Relaxed point defects in Ta3Rb3W13S32 (P-6m2)

Each is one defect in a periodic cell, named by the atoms that it adds and removes. Nearby atoms may have rearranged, and its site needn't be the most stable one. Unless it was free, the lattice is the bulk crystal's, which may come from another functional.

One interstitial W atom (Rb6S64Ta6W27, charge +2), loosely relaxed in r2SCAN+rVV10:
103
Lattice="6.4044 -11.0928 0 -6.4044 -11.0928 0 0 0 -17.1038" pbc="T T T"
S 0.003 -20.327 -15.605
S -1.565 -17.588 -15.614
S 1.572 -17.587 -15.614
S 0.004 -14.788 -15.624
S -3.205 -14.746 -15.616
S 3.212 -14.746 -15.617
S -4.794 -12.019 -15.605
S -1.635 -12.032 -15.614
S 1.643 -12.032 -15.615
S 4.8 -12.018 -15.605
S -3.204 -9.246 -15.614
S 0.003 -9.212 -15.606
S 3.21 -9.247 -15.615
S -1.572 -6.483 -15.608
S 1.578 -6.483 -15.609
S 0.003 -3.688 -15.617
Rb -3.192 -16.633 -12.78
Rb 3.195 -16.634 -12.78
Rb 0.004 -11.103 -12.78
S 0.002 -20.357 -10.063
S -1.565 -17.601 -10.076
S 1.569 -17.601 -10.077
S 0.002 -14.792 -10.078
S -3.213 -14.745 -10.075
S 3.217 -14.745 -10.075
S -4.817 -12.01 -10.063
S -1.647 -12.032 -10.076
S 1.65 -12.032 -10.076
S 4.821 -12.01 -10.064
S -3.212 -9.253 -10.064
S 3.216 -9.253 -10.064
S 0.002 -9.214 -10.082
S -1.571 -6.49 -10.082
S 1.574 -6.49 -10.083
S 0.002 -3.685 -10.064
Ta -3.2 -16.64 -8.521
W 0.002 -16.631 -8.523
W -1.59 -13.871 -8.523
W 1.594 -13.871 -8.523
W -6.402 -11.094 -8.505
W -3.228 -11.089 -8.507
Ta 0.002 -11.095 -8.521
W 3.233 -11.089 -8.507
W -4.811 -8.347 -8.507
W -1.613 -8.327 -8.521
W 1.617 -8.327 -8.521
W 4.815 -8.347 -8.507
Ta -3.201 -5.547 -8.521
W 0.002 -5.531 -8.521
W -1.58 -2.751 -8.507
W 1.584 -2.751 -8.507
S -1.561 -17.591 -6.963
S 1.565 -17.59 -6.963
S 0.002 -14.793 -6.969
S -3.202 -14.748 -6.964
S 3.206 -14.748 -6.964
S -1.639 -12.04 -6.963
S 1.643 -12.04 -6.963
S -3.202 -9.247 -6.959
S 0.002 -9.211 -6.967
S 3.206 -9.248 -6.959
S -1.568 -6.491 -6.966
S 1.572 -6.491 -6.965
S 0.002 -3.697 -6.959
S 0.002 -20.36 -6.945
S -4.82 -12.009 -6.944
S 4.823 -12.009 -6.944
Rb 0.002 -11.09 -4.345
Rb -3.199 -5.548 -4.345
Rb 3.203 -5.548 -4.346
W -6.401 -11.09 -3.014
S 0.004 -20.366 -1.614
S -1.567 -17.583 -1.63
S 1.574 -17.583 -1.63
S -3.202 -14.752 -1.63
S 0.003 -14.79 -1.627
S 3.209 -14.752 -1.63
S -4.826 -11.998 -1.618
S -1.631 -12.031 -1.629
S 1.637 -12.031 -1.629
S 4.834 -11.998 -1.619
S -3.192 -9.238 -1.632
S 0.003 -9.208 -1.623
S 3.199 -9.239 -1.632
S -1.568 -6.487 -1.623
S 1.575 -6.487 -1.624
S 0.003 -3.7 -1.634
Ta -3.199 -16.636 -0.068
W 0.004 -16.628 -0.072
W -1.59 -13.867 -0.072
W 1.598 -13.867 -0.073
W -3.217 -11.07 -0.079
Ta 0.003 -11.089 -0.066
W 3.224 -11.07 -0.08
W -4.79 -8.342 -0.078
W -1.609 -8.323 -0.066
W 1.616 -8.323 -0.067
W 4.797 -8.342 -0.078
Ta -3.199 -5.543 -0.068
W 0.004 -5.529 -0.068
W -1.571 -2.762 -0.08
W 1.578 -2.763 -0.08
W -6.401 -11.09 -0.003

One interstitial W atom (Rb6S64Ta6W27, charge +4), loosely relaxed in r2SCAN+rVV10:
103
Lattice="6.4044 -11.0928 0 -6.4044 -11.0928 0 0 0 -17.1038" pbc="T T T"
S 0.003 -3.755 -15.685
S 0.004 -20.386 -15.574
S 1.569 -17.609 -15.55
S 0.002 -14.781 -15.578
S -3.217 -14.731 -15.591
S 3.222 -14.733 -15.591
S -4.816 -12.047 -15.612
S -1.612 -12.024 -15.606
S 1.616 -12.025 -15.605
S 4.822 -12.048 -15.611
S -3.218 -9.287 -15.58
S 3.226 -9.288 -15.575
S 0.001 -9.225 -15.595
S -1.57 -6.499 -15.61
S 1.574 -6.497 -15.607
S -1.563 -17.608 -15.549
Rb 0.004 -11.081 -12.794
Rb -3.165 -5.541 -12.791
Rb 3.172 -5.539 -12.792
S 0.004 -20.352 -10.097
S -1.571 -17.591 -10.09
S 1.579 -17.591 -10.09
S 0.004 -14.785 -10.097
S -3.212 -14.747 -10.083
S 3.22 -14.747 -10.083
S -4.813 -12.007 -10.09
S -1.639 -12.021 -10.086
S 1.647 -12.021 -10.085
S 4.821 -12.007 -10.089
S -3.192 -9.236 -10.071
S 3.2 -9.235 -10.071
S -1.562 -6.486 -10.05
S 1.57 -6.485 -10.051
S 0.004 -3.703 -10.067
S 0.004 -9.2 -10.049
W -1.584 -19.439 -8.538
Ta -3.193 -16.63 -8.519
W 0.004 -16.628 -8.549
Ta 3.201 -16.63 -8.519
W -1.588 -13.863 -8.544
W 1.597 -13.863 -8.543
W -6.4 -11.088 -8.541
W -3.229 -11.077 -8.535
Ta 0.004 -11.096 -8.521
W 3.239 -11.076 -8.535
W -4.812 -8.346 -8.538
W -1.603 -8.314 -8.495
W 1.612 -8.313 -8.494
W 0.004 -5.538 -8.49
W -1.57 -2.745 -8.532
W 1.58 -2.744 -8.532
S 0.004 -20.357 -6.984
S -1.546 -17.6 -6.996
S 1.554 -17.6 -6.996
S 0.004 -14.789 -6.992
S -3.205 -14.726 -6.992
S 3.214 -14.726 -6.992
S -4.818 -12.001 -6.985
S -1.652 -12.035 -6.991
S 1.66 -12.034 -6.991
S 4.827 -12.001 -6.985
S -3.222 -9.251 -6.974
S 3.23 -9.251 -6.973
S 0.005 -3.672 -6.969
S 0.004 -9.219 -6.944
S -1.58 -6.478 -6.936
S 1.588 -6.478 -6.935
Rb -2.866 -16.47 -4.348
Rb 2.869 -16.468 -4.348
Rb 0.004 -11.347 -4.343
W 0.004 -6.92 -2.97
S 0.005 -9.063 -1.745
S 0.003 -3.724 -1.663
S 0.002 -20.362 -1.589
S -1.528 -17.612 -1.569
S 1.533 -17.611 -1.57
S 0.003 -14.813 -1.587
S -3.186 -14.745 -1.606
S 3.191 -14.744 -1.606
S -4.819 -12.015 -1.62
S -1.641 -12.037 -1.61
S 1.646 -12.036 -1.609
S 4.822 -12.014 -1.619
S -3.24 -9.274 -1.604
S 3.246 -9.274 -1.601
S -1.733 -6.564 -1.579
S 1.736 -6.569 -1.574
W -3.227 -11.102 -0.055
Ta 0.003 -11.076 -0.078
W 3.233 -11.102 -0.052
W 0.003 -5.625 -0.135
W -1.579 -2.772 -0.086
W 1.585 -2.772 -0.086
W 0.003 -0.018 -0.051
Ta -3.145 -16.617 -0.028
W 0.003 -16.639 -0.007
Ta 3.152 -16.617 -0.028
W -1.585 -13.868 -0.045
W 1.59 -13.868 -0.045
W -4.814 -8.368 -0.023
W -1.648 -8.366 -0.03
W 1.654 -8.368 -0.025
W 4.82 -8.368 -0.021

One interstitial W atom (Rb6S64Ta6W27, charge -2, atomic moments summing to 1.5 μB), relaxed in r2SCAN+rVV10:
103
Lattice="6.4044 -11.0928 0 -6.4044 -11.0928 0 0 0 -17.1038" pbc="T T T"
S 0.03 -20.409 -15.675
S -1.532 -17.599 -15.563
S 1.59 -17.6 -15.563
S 0.032 -14.782 -15.562
S -3.19 -14.728 -15.569
S 3.251 -14.726 -15.569
S -4.815 -11.982 -15.642
S -1.625 -12.023 -15.563
S 1.687 -12.021 -15.562
S 4.877 -11.981 -15.646
S -3.173 -9.235 -15.57
S 0.031 -9.195 -15.559
S 3.235 -9.236 -15.574
S -1.536 -6.479 -15.562
S 1.595 -6.48 -15.565
S 0.031 -3.679 -15.575
Rb -3.182 -16.627 -12.905
Rb 3.2 -16.623 -12.905
Rb 0.009 -11.106 -12.903
S -0.026 -20.365 -10.09
S -1.595 -17.605 -10.102
S 1.544 -17.604 -10.104
S -3.24 -14.755 -10.102
S -0.027 -14.8 -10.099
S 3.186 -14.756 -10.101
S -4.848 -12.019 -10.097
S -1.671 -12.036 -10.104
S 1.618 -12.037 -10.102
S 4.795 -12.018 -10.097
S -3.238 -9.259 -10.093
S 3.184 -9.259 -10.092
S -0.027 -9.221 -10.108
S -1.601 -6.495 -10.109
S 1.55 -6.494 -10.112
S -0.027 -3.693 -10.091
W 1.569 -19.446 -8.536
W -0.025 -16.64 -8.544
Ta 3.179 -16.648 -8.543
W -1.62 -13.876 -8.545
W 1.568 -13.877 -8.545
W 4.794 -13.848 -8.535
W -3.262 -11.098 -8.538
Ta -0.027 -11.097 -8.545
W 3.209 -11.097 -8.538
W 6.379 -11.106 -8.529
W 4.783 -8.354 -8.536
W -1.639 -8.332 -8.545
W 1.586 -8.33 -8.545
Ta 3.174 -5.555 -8.544
W -0.024 -5.541 -8.545
W 1.557 -2.756 -8.535
S -0.026 -20.363 -6.968
S -1.594 -17.598 -6.983
S 1.543 -17.598 -6.98
S -3.232 -14.757 -6.983
S -0.027 -14.799 -6.991
S 3.179 -14.758 -6.983
S -4.846 -12.02 -6.964
S -1.666 -12.04 -6.983
S 1.614 -12.04 -6.985
S 4.794 -12.019 -6.964
S -3.232 -9.256 -6.982
S 3.178 -9.255 -6.983
S -0.027 -9.219 -6.984
S -1.598 -6.496 -6.981
S 1.548 -6.495 -6.978
S -0.027 -3.7 -6.983
Rb -3.199 -16.624 -4.225
Rb 0.002 -11.099 -4.223
Rb -3.192 -5.536 -4.224
W -6.377 -11.101 -2.869
S 0.029 -20.202 -1.821
S -4.66 -12.071 -1.815
S 4.714 -12.073 -1.823
S -1.543 -17.573 -1.578
S 1.603 -17.575 -1.573
S -3.174 -14.751 -1.571
S 0.032 -14.781 -1.568
S 3.236 -14.751 -1.571
S -1.603 -12.021 -1.565
S 1.661 -12.02 -1.569
S -3.169 -9.232 -1.617
S 0.03 -9.206 -1.581
S 3.23 -9.232 -1.618
S -1.543 -6.476 -1.584
S 1.602 -6.478 -1.583
S 0.031 -3.685 -1.625
W -6.372 -11.131 -0.143
Ta -3.173 -16.634 -0.012
W 0.03 -16.623 -0.016
W -1.563 -13.862 -0.015
W 1.626 -13.859 -0.016
Ta 0.031 -11.08 -0.006
W -3.192 -11.033 -0.028
W 3.252 -11.034 -0.031
W -4.736 -8.347 -0.034
W -1.583 -8.317 -0.028
W 1.644 -8.318 -0.029
W 4.798 -8.344 -0.037
Ta -3.171 -5.54 -0.01
W 0.03 -5.514 -0.03
W -1.52 -2.761 -0.041
W 1.582 -2.76 -0.041

One interstitial W atom (Rb6S64Ta6W27, charge -4, atomic moments summing to 1.4 μB), relaxed in r2SCAN+rVV10:
103
Lattice="6.4044 -11.0928 0 -6.4044 -11.0928 0 0 0 -17.1038" pbc="T T T"
W -1.559 -19.474 -17.093
W -1.609 -13.881 -17.096
W 1.621 -13.881 -17.094
W -3.222 -11.097 -17.077
Ta 0.006 -11.117 -17.084
W 3.234 -11.097 -17.076
W -4.834 -8.38 -17.093
W -1.612 -8.34 -17.092
W 1.625 -8.339 -17.091
W 0.006 -5.549 -17.085
W -1.578 -2.765 -17.095
W 1.59 -2.765 -17.095
W 0.007 -0.02 -17.092
S -1.519 -17.592 -15.597
S 1.53 -17.592 -15.597
S 0.006 -14.86 -15.614
S 0.006 -20.38 -15.533
S -3.205 -14.764 -15.539
S 3.218 -14.764 -15.538
S -1.635 -12.052 -15.518
S 1.647 -12.052 -15.517
S -4.812 -12.029 -15.529
S 4.825 -12.029 -15.529
S -3.207 -9.249 -15.532
S 0.006 -9.224 -15.53
S 3.219 -9.25 -15.531
S -1.588 -6.493 -15.537
S 1.599 -6.493 -15.536
S 0.006 -3.704 -15.538
Rb -3.075 -16.651 -12.87
Rb 3.076 -16.658 -12.87
Rb -0.005 -11.137 -12.844
S 0.005 -14.783 -10.248
S -0.005 -20.339 -10.123
S -1.546 -17.573 -10.109
S 1.537 -17.577 -10.107
S -3.191 -14.731 -10.124
S 3.186 -14.735 -10.125
S -4.823 -11.991 -10.135
S -1.652 -12.047 -10.116
S 1.64 -12.043 -10.119
S 4.813 -11.993 -10.135
S -3.209 -9.228 -10.143
S -0.004 -9.214 -10.136
S 3.206 -9.23 -10.133
S -1.588 -6.476 -10.144
S 1.582 -6.475 -10.145
S -0.004 -3.675 -10.134
W -0.005 -22.172 -8.572
Ta -3.197 -16.627 -8.57
Ta 3.191 -16.63 -8.57
W -1.49 -13.929 -8.566
W 1.499 -13.919 -8.566
W 4.821 -13.821 -8.579
W -3.253 -11.051 -8.573
Ta -0.005 -11.091 -8.572
W 3.241 -11.062 -8.573
W -4.808 -8.359 -8.564
W 4.809 -8.35 -8.564
W -1.617 -8.32 -8.578
W 1.609 -8.317 -8.577
W -0.002 -5.523 -8.588
W 1.574 -2.726 -8.58
W -0.004 -16.493 -8.549
S -0.004 -20.346 -7.007
S -1.563 -17.574 -7.001
S 1.555 -17.578 -7.003
S -3.201 -14.726 -7.024
S 3.195 -14.731 -7.022
S -4.823 -11.998 -7.015
S -1.654 -12.041 -7.025
S 1.641 -12.037 -7.021
S 4.814 -11.999 -7.013
S -3.2 -9.231 -6.999
S -0.004 -9.215 -7.01
S 3.196 -9.233 -7.008
S -1.571 -6.479 -7.025
S 1.566 -6.478 -7.023
S -0.004 -3.681 -7.03
S 0.004 -14.784 -6.865
Rb -0.004 -11.329 -4.256
Rb -2.988 -5.459 -4.301
Rb 2.989 -5.447 -4.302
W 0 -16.569 -2.877
S 0.003 -14.609 -1.85
S -1.661 -17.658 -1.748
S 1.665 -17.653 -1.744
S 0.006 -20.38 -1.57
S -3.204 -14.746 -1.571
S 3.215 -14.746 -1.571
S -4.806 -12.022 -1.543
S -1.653 -12.033 -1.541
S 1.663 -12.034 -1.54
S 4.819 -12.022 -1.542
S -3.207 -9.271 -1.536
S 3.219 -9.272 -1.536
S 0.006 -9.238 -1.547
S -1.565 -6.499 -1.543
S 1.576 -6.499 -1.543
S 0.006 -3.708 -1.541
W 0.005 -16.648 -0.103
Ta -3.179 -16.625 -0.003
Ta 3.19 -16.624 -0.002

One interstitial W atom (Rb6S64Ta6W27, charge +1, atomic moments summing to 2.4 μB), loosely relaxed in r2SCAN+rVV10:
103
Lattice="6.4044 -11.0928 0 -6.4044 -11.0928 0 0 0 -17.1038" pbc="T T T"
S 0.004 -20.38 -15.627
S -1.561 -17.601 -15.588
S 1.569 -17.601 -15.589
S 0.004 -14.801 -15.586
S -3.216 -14.743 -15.594
S 3.222 -14.743 -15.595
S -4.813 -12.009 -15.609
S -1.634 -12.036 -15.562
S 1.641 -12.036 -15.562
S 4.821 -12.008 -15.609
S -3.2 -9.226 -15.57
S 0.002 -9.196 -15.562
S 3.205 -9.226 -15.568
S -1.565 -6.467 -15.583
S 1.571 -6.467 -15.583
S 0.003 -3.666 -15.621
Rb -3.185 -16.635 -12.815
Rb 3.191 -16.634 -12.815
Rb 0.003 -11.096 -12.804
S 0.002 -20.357 -10.092
S -1.565 -17.597 -10.102
S 1.569 -17.597 -10.102
S 0.002 -14.79 -10.098
S -3.211 -14.746 -10.098
S 3.214 -14.746 -10.098
S -4.817 -12.01 -10.089
S -1.644 -12.032 -10.097
S 1.648 -12.032 -10.097
S 4.82 -12.01 -10.089
S -3.21 -9.253 -10.09
S 3.213 -9.253 -10.09
S 0.002 -9.214 -10.102
S -1.571 -6.489 -10.105
S 1.574 -6.489 -10.106
S 0.002 -3.687 -10.089
W 0.002 -16.631 -8.546
W -1.591 -13.87 -8.542
W 1.595 -13.87 -8.542
W -6.402 -11.093 -8.532
W -3.227 -11.088 -8.533
Ta 0.002 -11.093 -8.541
W 3.232 -11.088 -8.533
W -4.81 -8.346 -8.538
W -1.613 -8.327 -8.543
W 1.617 -8.326 -8.543
W 4.815 -8.346 -8.537
Ta -3.2 -5.547 -8.543
W 0.002 -5.531 -8.543
Ta 3.204 -5.547 -8.543
W -1.581 -2.752 -8.534
W 1.585 -2.752 -8.533
S 0.002 -20.354 -6.976
S -1.562 -17.592 -6.986
S 1.566 -17.592 -6.986
S 0.002 -14.793 -6.99
S -3.204 -14.75 -6.983
S 3.208 -14.75 -6.983
S -4.818 -12.01 -6.971
S -1.639 -12.037 -6.981
S 1.643 -12.037 -6.982
S 4.821 -12.01 -6.971
S -3.205 -9.246 -6.985
S 0.002 -9.211 -6.985
S 3.209 -9.246 -6.985
S -1.569 -6.49 -6.985
S 1.573 -6.49 -6.984
S 0.002 -3.695 -6.984
Rb 0.002 -11.087 -4.312
Rb -3.213 -5.57 -4.322
Rb 3.218 -5.571 -4.322
W 0.004 -0.066 -2.973
S 0.001 -20.334 -1.714
S -1.567 -17.6 -1.598
S 1.573 -17.599 -1.599
S -3.179 -14.759 -1.608
S 0.003 -14.79 -1.588
S 3.186 -14.758 -1.608
S -4.711 -11.995 -1.647
S -1.62 -12.024 -1.577
S 1.627 -12.022 -1.576
S 4.721 -11.991 -1.645
S -3.182 -9.242 -1.599
S 0.003 -9.21 -1.582
S 3.189 -9.241 -1.598
S -1.57 -6.484 -1.601
S 1.576 -6.485 -1.6
S 0.003 -3.681 -1.621
W -4.805 -13.839 -0.079
W 4.813 -13.839 -0.079
W 0.004 -5.517 -0.053
W 0.004 -0.025 -0.055
Ta -3.196 -16.639 -0.041
W 0.004 -16.638 -0.042
W -1.587 -13.869 -0.033
W 1.594 -13.868 -0.033
Ta 0.004 -11.082 -0.011
W -3.198 -11.049 -0.017
W 3.206 -11.047 -0.015
W -4.782 -8.364 -0.048
W 4.788 -8.365 -0.046
W -1.607 -8.314 -0.032
W 1.613 -8.314 -0.031
Ta -3.202 -5.545 -0.042

One interstitial W atom (Rb6S64Ta6W27, charge -1, atomic moments summing to 3.8 μB), relaxed in r2SCAN+rVV10:
103
Lattice="6.4044 -11.0928 0 -6.4044 -11.0928 0 0 0 -17.1038" pbc="T T T"
S 0.023 -20.378 -15.623
S -1.544 -17.595 -15.573
S 1.587 -17.592 -15.569
S 0.023 -14.791 -15.57
S -3.199 -14.736 -15.578
S 3.244 -14.735 -15.575
S -4.814 -11.994 -15.621
S -1.623 -12.029 -15.555
S 1.671 -12.026 -15.556
S 4.858 -11.996 -15.622
S -3.18 -9.233 -15.556
S 0.025 -9.194 -15.553
S 3.231 -9.236 -15.567
S -1.545 -6.471 -15.563
S 1.593 -6.473 -15.568
S 0.023 -3.667 -15.602
Rb -3.182 -16.632 -12.866
Rb 3.193 -16.631 -12.865
Rb 0.006 -11.096 -12.858
S -0.019 -20.363 -10.098
S -1.586 -17.6 -10.108
S 1.55 -17.6 -10.109
S -3.231 -14.751 -10.106
S -0.019 -14.795 -10.104
S 3.193 -14.752 -10.106
S -4.84 -12.013 -10.098
S -1.663 -12.035 -10.107
S 1.626 -12.036 -10.105
S 4.803 -12.013 -10.099
S -3.231 -9.256 -10.097
S 3.193 -9.256 -10.098
S -0.019 -9.217 -10.112
S -1.592 -6.493 -10.114
S 1.557 -6.491 -10.116
S -0.019 -3.691 -10.097
W -0.017 -16.635 -8.55
W -1.632 -8.33 -8.551
W 1.595 -8.329 -8.551
W -0.017 -5.538 -8.551
W 1.572 -19.442 -8.544
Ta 3.186 -16.645 -8.55
W -1.612 -13.873 -8.549
W 1.575 -13.874 -8.549
W 4.803 -13.847 -8.543
W -3.25 -11.094 -8.543
Ta -0.019 -11.095 -8.549
W 3.213 -11.093 -8.543
W 6.386 -11.097 -8.533
W 4.795 -8.35 -8.544
Ta 3.182 -5.552 -8.55
W 1.565 -2.754 -8.543
S -0.019 -20.358 -6.977
S -1.584 -17.595 -6.99
S 1.549 -17.595 -6.988
S -3.226 -14.754 -6.989
S -0.019 -14.796 -6.996
S 3.188 -14.755 -6.989
S -4.837 -12.015 -6.975
S -1.659 -12.038 -6.987
S 1.622 -12.039 -6.989
S 4.799 -12.015 -6.975
S -3.227 -9.252 -6.991
S 3.189 -9.251 -6.992
S -0.019 -9.214 -6.99
S -1.59 -6.494 -6.989
S 1.554 -6.493 -6.987
S -0.019 -3.698 -6.992
Rb -3.192 -16.651 -4.268
Rb 0 -11.085 -4.261
Rb -3.205 -5.563 -4.267
W -6.385 -11.121 -3.02
S 0.037 -20.32 -1.723
S -4.7 -12.012 -1.708
S 4.729 -12.036 -1.72
S -1.545 -17.591 -1.584
S 1.592 -17.593 -1.577
S 0.023 -14.784 -1.57
S 3.211 -14.755 -1.589
S -3.168 -14.75 -1.592
S -1.607 -12.021 -1.566
S 1.647 -12.023 -1.57
S -3.173 -9.237 -1.592
S 0.023 -9.205 -1.572
S 3.222 -9.237 -1.596
S -1.55 -6.484 -1.586
S 1.594 -6.484 -1.588
S 0.024 -3.688 -1.607
W -4.796 -13.84 -0.055
W -6.383 -11.095 -0.085
W -1.564 -2.749 -0.056
Ta -3.18 -16.634 -0.026
W 0.022 -16.628 -0.023
W -1.57 -13.864 -0.019
W 1.616 -13.863 -0.019
Ta 0.023 -11.08 -0.003
W 3.238 -11.057 -0.022
W -3.191 -11.049 -0.014
W -4.759 -8.354 -0.023
W 4.813 -8.353 -0.03
W -1.59 -8.315 -0.017
W 1.638 -8.316 -0.021
Ta -3.178 -5.542 -0.021
W 0.023 -5.522 -0.032

One interstitial S atom (Rb6S65Ta6W26, charge +2), loosely relaxed in r2SCAN+rVV10:
103
Lattice="6.4044 -11.0928 0 -6.4044 -11.0928 0 0 0 -17.1038" pbc="T T T"
W -1.577 -2.744 -17.082
W 6.312 -10.985 -17.019
W 1.618 -2.884 -17.02
W -3.25 -11.088 -16.856
S -1.594 -17.586 -15.661
S -0.135 -20.126 -15.571
S 1.549 -17.539 -15.578
S -3.079 -14.972 -15.593
S 0.034 -14.821 -15.589
S 3.195 -14.75 -15.564
S 1.641 -12.032 -15.583
S 0.016 -9.201 -15.585
S 3.176 -9.222 -15.642
S -1.57 -6.478 -15.577
S 1.58 -6.517 -15.638
S -1.516 -12.07 -15.491
S 4.725 -11.992 -15.532
S -3.171 -9.112 -15.493
S -0.039 -3.784 -15.54
S -4.253 -12.827 -14.994
S -5.194 -11.086 -15.009
Rb 3.2 -16.636 -12.813
Rb 0.1 -11.051 -12.796
Rb 3.21 -5.693 -12.809
S 0 -20.355 -10.117
S -1.562 -17.598 -10.114
S 1.567 -17.595 -10.117
S -3.21 -14.754 -10.131
S 0.004 -14.795 -10.118
S 3.21 -14.747 -10.116
S -4.82 -12.01 -10.125
S -1.641 -12.032 -10.128
S 1.648 -12.036 -10.111
S 4.817 -12.01 -10.117
S 3.21 -9.251 -10.109
S -3.21 -9.247 -10.115
S 0 -9.212 -10.111
S -1.575 -6.49 -10.116
S 1.57 -6.493 -10.115
S -0.003 -3.692 -10.118
Ta -3.2 -16.639 -8.566
W 0.002 -16.633 -8.562
Ta 3.201 -16.638 -8.561
W -1.593 -13.871 -8.575
W 1.593 -13.87 -8.561
W -3.23 -11.088 -8.571
Ta 0 -11.099 -8.563
W 3.231 -11.087 -8.557
W -4.813 -8.346 -8.562
W -1.612 -8.326 -8.56
W 1.612 -8.327 -8.557
W 4.815 -8.348 -8.559
W -0.001 -5.534 -8.563
W -1.58 -2.751 -8.563
W 1.583 -2.753 -8.573
W 0.001 -0.001 -8.564
S 0.002 -20.358 -7.006
S -1.566 -17.594 -7.007
S 1.566 -17.595 -7.005
S -0.004 -14.791 -7.013
S -3.209 -14.744 -7.02
S 3.211 -14.745 -7.01
S -4.816 -12.014 -7.015
S -1.649 -12.04 -7.019
S 1.642 -12.035 -7.004
S 4.821 -12.012 -7.006
S -3.211 -9.254 -7.013
S 3.211 -9.25 -7.006
S -0.001 -9.218 -7.004
S -1.573 -6.489 -7.005
S 1.572 -6.488 -7.008
S 0.004 -3.689 -7.015
Rb -3.223 -16.601 -4.348
Rb 3.202 -16.599 -4.329
Rb -0.085 -11.148 -4.311
S -1.545 -17.584 -1.693
S 3.173 -9.277 -1.656
S 1.518 -6.507 -1.674
S 0.013 -20.353 -1.582
S 1.589 -17.598 -1.605
S 0.013 -14.768 -1.61
S -3.208 -14.726 -1.592
S 3.242 -14.727 -1.572
S 1.62 -12.04 -1.605
S -0.058 -9.238 -1.611
S -1.601 -6.505 -1.603
S -1.747 -12.006 -1.468
S 4.845 -12.007 -1.543
S -3.241 -9.345 -1.454
S 0.007 -3.664 -1.542
S -4.832 -12.014 -1.29
W 0.005 -16.622 -0.079
W 3.201 -11.083 -0.052
W 1.589 -8.337 -0.094
W 4.762 -8.313 -0.119
W -0.011 -5.554 -0.055
Ta 3.193 -5.603 -0.141
W 1.571 -19.39 0
Ta 3.203 -16.63 -0.034
W -1.561 -13.904 -0.014
W 1.598 -13.867 -0.039
Ta 0 -11.094 -0.022
W -1.616 -8.316 -0.013

One interstitial S atom (Rb6S65Ta6W26, charge -2), relaxed in r2SCAN+rVV10:
103
Lattice="6.4044 -11.0928 0 -6.4044 -11.0928 0 0 0 -17.1038" pbc="T T T"
W 0.002 -16.617 -17.017
W -1.56 -13.907 -17.02
W 1.566 -13.91 -17.02
W -3.23 -11.106 -17.021
Ta 0.003 -11.118 -17.035
W 3.235 -11.109 -17.021
W -4.809 -8.376 -17.019
W 4.814 -8.373 -17.02
W -1.611 -8.347 -17.046
W 1.618 -8.347 -17.046
Ta -3.203 -5.571 -17.029
W 0.003 -5.559 -17.045
Ta 3.208 -5.57 -17.03
W -1.579 -2.771 -17.019
W 1.585 -2.771 -17.019
W 0.002 -0.023 -17.015
S 0.002 -20.376 -15.459
S -1.56 -17.614 -15.467
S 1.564 -17.616 -15.467
S -3.201 -14.768 -15.469
S 3.206 -14.768 -15.469
S -1.639 -12.06 -15.471
S 1.643 -12.061 -15.471
S -4.813 -12.033 -15.459
S 4.818 -12.033 -15.459
S -3.194 -9.266 -15.473
S 3.201 -9.267 -15.474
S 0.003 -9.232 -15.488
S -1.566 -6.514 -15.482
S 1.571 -6.515 -15.481
S 0.003 -3.727 -15.476
S 0.002 -14.812 -15.422
Rb -3.19 -16.652 -12.825
Rb 3.191 -16.653 -12.825
Rb 0.003 -11.121 -12.824
S 0.001 -20.376 -10.198
S -1.56 -17.613 -10.189
S 1.561 -17.614 -10.188
S -3.2 -14.766 -10.187
S 0.001 -14.809 -10.242
S 3.202 -14.767 -10.186
S -1.641 -12.06 -10.185
S 1.641 -12.062 -10.183
S -4.815 -12.032 -10.198
S 4.815 -12.033 -10.197
S -3.196 -9.265 -10.185
S 3.198 -9.266 -10.183
S 0.002 -9.231 -10.169
S -1.567 -6.514 -10.176
S 1.571 -6.514 -10.175
S 0.001 -3.725 -10.182
W 0.002 -16.608 -8.639
W -1.555 -13.907 -8.636
W 1.56 -13.912 -8.636
W -3.234 -11.104 -8.636
Ta 0.001 -11.117 -8.62
W 3.233 -11.106 -8.635
W -4.812 -8.378 -8.637
W 4.812 -8.373 -8.637
W -1.613 -8.347 -8.61
W 1.615 -8.345 -8.609
Ta -3.202 -5.571 -8.627
W 0.003 -5.558 -8.612
Ta 3.207 -5.568 -8.627
W -1.58 -2.771 -8.637
W 1.583 -2.769 -8.638
W 0 -0.023 -8.642
S 0 -20.379 -7.083
S -1.555 -17.615 -7.079
S 1.557 -17.616 -7.081
S -3.203 -14.761 -7.082
S -0.001 -14.808 -7.054
S 3.205 -14.765 -7.082
S -1.648 -12.063 -7.073
S 1.646 -12.065 -7.073
S -4.819 -12.032 -7.082
S 4.819 -12.032 -7.081
S -3.213 -9.273 -7.071
S 3.216 -9.274 -7.071
S 0.002 -3.705 -7.079
S 0.001 -9.246 -7.046
S -1.585 -6.501 -7.044
S 1.59 -6.501 -7.043
Rb -2.815 -16.409 -4.284
Rb 2.773 -16.406 -4.28
S -0.008 -14.671 -4.322
Rb 0.001 -11.396 -4.281
S 0.002 -20.38 -1.471
S -1.557 -17.616 -1.475
S 1.561 -17.618 -1.474
S -3.202 -14.765 -1.471
S 0.003 -14.81 -1.491
S 3.207 -14.764 -1.47
S -1.644 -12.064 -1.479
S 1.648 -12.066 -1.479
S -4.817 -12.032 -1.472
S 4.822 -12.033 -1.472
S -3.212 -9.275 -1.481
S 3.218 -9.275 -1.48
S 0.003 -9.247 -1.506
S -1.586 -6.501 -1.509
S 1.591 -6.504 -1.509
S 0.003 -3.706 -1.474
